Relaxed surfaces of CaAu2Cd5 (Immm)

Miller indices refer to the conventional cell with roughly a = 3.8 Å, b = 8.7 Å, c = 10.7 Å. A slab's termination, or an adsorbate's site, needn't be the most stable one. Unless it was free, the lattice is the bulk crystal's, which may come from another functional.

A (103) slab (10 Au, 5 Ca and 25 Cd atoms), relaxed in PBEsol:
40
Lattice="8.733 0 0 -4.3665 7.6846 0 0 0 26.2727" pbc="T T F"
Au 4.367 0.205 7.663
Cd 4.367 4.976 7.834
Cd 2.687 2.491 7.854
Cd 6.047 2.491 7.854
Cd -2.697 7.326 7.996
Cd 2.697 7.326 7.996
Ca 0 4.908 8.141
Au 0 1.961 8.379
Au 4.367 3.194 10.119
Cd -2.607 5.454 10.395
Cd 2.607 5.454 10.395
Cd 0 0.135 10.529
Ca 4.367 0.159 10.575
Cd 1.709 2.559 10.723
Cd 7.024 2.559 10.723
Au 0 4.874 11.134
Au 4.367 5.917 12.651
Cd 1.795 0.505 12.883
Cd 6.938 0.505 12.883
Cd 0 2.876 13.136
Ca 4.367 2.876 13.136
Cd -1.795 5.247 13.39
Cd 1.795 5.247 13.39
Au 0 7.52 13.622
Au 0 0.879 15.139
Cd -1.709 3.194 15.549
Cd 1.709 3.194 15.549
Cd 0 5.618 15.744
Ca 4.367 5.594 15.698
Cd 2.607 0.299 15.878
Cd 6.126 0.299 15.878
Au 4.367 2.559 16.154
Au 0 3.792 17.894
Ca 0 0.844 18.132
Cd -1.669 6.111 18.277
Cd 1.669 6.111 18.277
Cd 4.367 0.777 18.439
Cd 2.687 3.262 18.419
Cd 6.047 3.262 18.419
Au 4.367 5.547 18.61

A (121) slab (8 Au, 4 Ca and 20 Cd atoms), relaxed in PBEsol:
32
Lattice="7.1462 0 0 -0.0828 8.8382 0 0 0 24.6369" pbc="T T F"
Au 5.609 5.964 7.737
Cd 6.126 3.151 7.847
Cd 3.423 4.197 7.891
Cd 3.189 7.272 7.945
Cd 3.835 1.292 8.278
Ca 0.053 8.621 8.359
Cd 0.949 5.402 8.687
Au 1.373 2.539 8.968
Au 4.798 8.361 10.168
Cd 5.237 5.502 10.437
Cd 2.31 0.773 10.904
Cd 2.575 6.669 10.858
Ca 6.203 2.162 11.031
Cd 3.035 3.707 11.03
Au 0.481 4.859 11.571
Cd -0.072 7.72 11.644
Cd 4.296 7.978 12.993
Au 3.826 2.002 13.066
Cd 1.272 3.153 13.607
Ca 5.25 4.698 13.606
Cd 1.997 6.087 13.733
Cd 1.732 0.191 13.779
Cd 6.216 1.359 14.2
Au 6.573 7.338 14.469
Au 2.934 4.321 15.669
Cd 3.358 1.459 15.95
Ca 4.171 7.078 16.278
Cd 0.472 5.568 16.359
Cd 0.884 2.663 16.746
Cd 1.035 8.426 16.692
Cd 5.327 3.709 16.79
Au 5.844 0.896 16.9

A (112) slab (16 Au, 8 Ca and 40 Cd atoms), relaxed in PBEsol:
64
Lattice="8.8385 0 0 4.3813 13.5795 0 0 0 26.5536" pbc="T T F"
Cd 6.571 2.931 7.549
Cd 9.542 3.139 7.582
Cd 3.665 2.934 7.738
Cd 8.004 0.672 8.665
Cd 7.911 5.187 8.861
Ca 2.326 6.033 8.96
Cd 5.798 7.328 9.039
Ca 8.944 13.095 8.961
Au 2.05 1.177 9.111
Cd 5.614 12.156 9.078
Au 8.633 7.756 9.285
Au 5.107 4.722 9.353
Au 11.688 11.731 9.389
Cd 6.828 9.797 10.035
Cd 3.787 9.132 10.124
Cd 9.718 10.113 10.257
Cd 6.041 2.199 10.409
Cd 8.988 2.842 10.52
Cd 3.112 3.374 10.754
Au 10.641 7.63 11.448
Au 4.002 0.807 11.602
Cd 1.144 0.372 11.705
Au 7.043 4.501 11.713
Au 4.895 11.25 11.749
Cd 7.771 7.148 11.84
Ca 4.489 6.271 11.965
Ca 11.081 12.923 11.997
Cd 7.721 11.766 12.094
Cd 9.943 4.997 12.216
Cd 9.167 9.452 13.103
Cd 6.188 9.108 13.208
Cd 3.252 9.526 13.172
Cd 5.424 2.773 13.346
Cd 8.359 2.356 13.382
Cd 2.444 2.43 13.451
Cd 10.507 6.885 14.338
Cd 3.891 0.115 14.46
Ca 7.123 5.611 14.588
Ca 4.912 12.537 14.557
Cd 3.84 4.734 14.714
Au 6.717 0.631 14.804
Au 4.569 7.381 14.84
Cd 10.468 11.51 14.849
Au 7.609 11.074 14.951
Au 9.809 4.251 15.106
Cd 8.499 8.507 15.799
Cd 11.462 9.039 16.033
Cd 5.571 9.683 16.144
Cd 1.894 1.769 16.296
Cd 7.824 2.75 16.43
Cd 4.783 2.084 16.518
Au 8.762 0.151 17.164
Au 6.504 7.16 17.201
Au 2.978 4.125 17.269
Au 9.562 10.704 17.442
Cd 5.813 4.553 17.514
Cd 10.378 13.304 17.476
Ca 9.285 5.848 17.593
Ca 7.048 12.366 17.593
Cd 3.701 6.695 17.692
Cd 12.446 11.21 17.889
Cd 7.946 8.947 18.816
Cd 10.908 8.742 18.971
Cd 5.041 8.95 19.004

A (110) slab (16 Au, 8 Ca and 40 Cd atoms), relaxed in PBEsol:
64
Lattice="7.1462 0 0 1.7273 14.1876 0 0 0 28.5779" pbc="T T F"
Ca 1.809 14.132 7.77
Cd 3.982 1.322 8.316
Cd 6.154 3.23 8.445
Cd 4.94 8.443 8.543
Cd 7.077 10.351 8.468
Cd 4.319 11.35 8.784
Cd 3.413 4.121 8.913
Au 6.572 13.064 9.144
Au 1.407 2.145 9.178
Au 5.573 5.881 9.32
Au 2.355 9.376 9.279
Cd 0.855 4.816 10.111
Cd 3.018 6.805 10.059
Cd 1.761 11.969 10.196
Cd 4.028 13.903 10.204
Ca 7.217 7.999 10.906
Ca 6.288 0.96 11.013
Cd 6.142 11.46 11.534
Cd 3.045 2.374 11.574
Cd 5.266 4.28 11.64
Cd 3.976 9.474 11.598
Cd 2.579 5.158 12.523
Au 4.766 6.999 12.507
Au 1.323 10.301 12.511
Au 0.473 3.219 12.573
Cd 3.467 12.227 12.579
Au 5.628 14.131 12.572
Cd 1.331 0.81 13.636
Cd 7.052 5.88 13.626
Cd 2.18 7.894 13.596
Cd 7.913 12.965 13.609
Ca 6.117 9.241 14.239
Ca 5.254 2.127 14.339
Cd 2.893 10.558 14.942
Cd 2.044 3.474 14.982
Cd 4.319 5.488 14.952
Cd 5.185 12.591 14.969
Au 3.751 8.15 16.005
Au 7.469 11.424 16.006
Cd 2.484 13.329 15.999
Au 2.901 1.068 16.066
Au 6.605 4.37 16.071
Cd 1.645 6.21 16.055
Cd 6.104 7.088 16.938
Cd 0.248 1.894 16.98
Cd 1.179 8.994 17.004
Cd 6.956 14.096 17.044
Ca 5.082 10.408 17.565
Ca 4.153 3.369 17.672
Cd 1.924 11.653 18.374
Cd 4.191 13.587 18.382
Cd 1.206 4.563 18.519
Cd 3.369 6.553 18.467
Au 1.869 1.992 19.299
Au 5.798 5.487 19.258
Au 2.817 9.223 19.4
Au 6.526 12.492 19.434
Cd 7.957 7.247 19.665
Cd 7.051 0.018 19.794
Cd 6.431 2.925 20.035
Cd 4.293 1.017 20.109
Cd 5.216 8.138 20.133
Cd 7.388 10.047 20.262
Ca 4.142 11.423 20.808
